Relaxed structures: In0.125Ga0.875As/Al0.875Ga0.125As0.6875P0.3125 on In0.125Ga0.875As(001)

Each layer is strained to the substrate's lattice, and an alloy is one quasirandom cell.

Bulk Al0.875Ga0.125As0.6875P0.3125, strained in its (001) plane (14 Al, 11 As, 2 Ga and 5 P atoms), relaxed in r2SCAN+rVV10:
32
Lattice="8.0681 0 0 0 8.0681 0 0 0 10.9852" pbc="T T T"
Al 8.065 4.084 0.736
Al 8.024 8.017 0.701
Al 4.079 8.063 0.725
Al 4.037 4.039 0.76
P 6.051 4.049 2.059
P 2.017 4.051 2.054
As 2.017 8.056 2.056
P 6.051 8.053 2.065
Al 6.055 2.022 3.35
Al 2.013 2.065 3.385
Ga 2.058 6.01 3.431
Al 6.007 6.046 3.394
As 4.041 2.022 4.768
As 8.06 2.024 4.767
P 4.042 6.044 4.769
As 8.058 6.045 4.769
Ga 4.04 4.083 6.139
Al 4.032 8.017 6.13
Al 8.065 4.035 6.162
Al 0.002 8.067 6.156
As 2.017 4.049 7.556
As 6.053 4.049 7.554
As 2.019 8.052 7.553
As 6.049 8.051 7.55
Al 2.023 2.015 8.939
Al 6.047 2.021 8.929
Al 6.093 6.045 8.974
Al 1.975 6.052 8.984
As 4.04 2.025 10.338
As 8.063 2.025 10.34
As 4.041 6.042 10.331
P 8.06 6.042 10.337

A superlattice of the two layers (21 Al, 39 As, 23 Ga, 4 In and 9 P atoms), relaxed in r2SCAN:
96
Lattice="8.0681 0 0 0 8.0681 0 0 0 33.6003" pbc="T T T"
Ga 0.014 4.066 0.718
Ga 4.026 4.096 0.684
Ga 4.008 8.006 0.664
In 0.028 8.056 0.702
As 2.029 4.047 2.149
As 6.046 4.141 2.074
As 5.948 7.964 2.128
As 2.121 8.065 2.226
Ga 2.05 2.037 3.596
In 6.028 2.031 3.577
Ga 2.035 6.04 3.606
Ga 6.034 6.041 3.602
As 4.035 6.039 5.034
As 0 6.054 5.005
As 0.09 2.016 5.062
As 3.951 2.026 5.11
Ga 0.016 4.046 6.442
Ga 0.017 8.058 6.448
Ga 4.023 4.048 6.456
Ga 4.02 8.052 6.461
As 6.043 4.033 7.833
As 6.054 0.001 7.855
As 2.029 4.047 7.854
As 2.016 8.057 7.876
Ga 2.031 2.031 9.259
Ga 6.037 2.031 9.26
Ga 2.03 6.039 9.256
Ga 6.035 6.037 9.256
As 0.002 2.103 10.626
As 0.011 5.968 10.605
As 4.031 2.013 10.704
As 4.017 6.054 10.685
Ga 0.025 4.05 12.096
Ga 4.014 4.046 12.103
In 0.02 8.057 12.124
Ga 4.016 8.055 12.122
As 6.056 4.116 13.453
As 2.018 4.03 13.561
As 5.957 7.978 13.574
As 2.11 0.005 13.657
Ga 2.033 2.038 15.032
In 6.042 2.052 15.016
Ga 2.036 6.03 15.013
Ga 6.032 6.009 14.989
As 4.044 6.013 16.434
As 8.058 6.035 16.4
As 0.089 2.027 16.52
As 3.949 2.043 16.536
Al 4.064 8.041 17.824
Al 8.038 8.032 17.836
Al 0.015 4.065 17.882
Al 4.02 4.053 17.902
P 6.05 4.044 19.18
P 2.019 4.064 19.211
As 2.026 8.036 19.193
P 6.041 8.054 19.168
Al 6.044 2.018 20.47
Al 2.021 2.058 20.511
Al 6.009 6.047 20.509
Ga 2.059 6.01 20.583
As 4.042 2.02 21.9
As 8.057 2.02 21.88
P 4.05 6.045 21.901
As 8.049 6.046 21.899
Al 8.066 0.001 23.276
Al 8.06 4.031 23.282
Ga 4.042 4.084 23.271
Al 4.035 8.016 23.26
As 2.011 4.048 24.681
As 6.056 4.047 24.683
As 2.013 8.051 24.671
As 6.053 8.052 24.673
Al 2.017 2.011 26.06
Al 6.049 2.017 26.051
Al 6.096 6.048 26.097
Al 1.968 6.055 26.107
As 4.04 2.014 27.446
As 4.039 6.055 27.445
As 8.059 2.022 27.465
P 8.058 6.046 27.468
Al 4.038 4.036 28.83
Al 8.06 4.081 28.843
Al 8.02 8.021 28.822
Al 4.079 8.067 28.84
P 2.036 4.041 30.126
P 6.028 4.048 30.149
As 2.016 8.067 30.173
P 6.048 8.057 30.194
Al 6.038 2.041 31.467
Al 2.027 2.085 31.494
Ga 2.079 5.991 31.502
Al 5.987 6.03 31.502
As 8.061 2.128 32.839
As 0.01 5.956 32.799
As 4.038 2.028 32.911
P 4.019 6.039 32.886
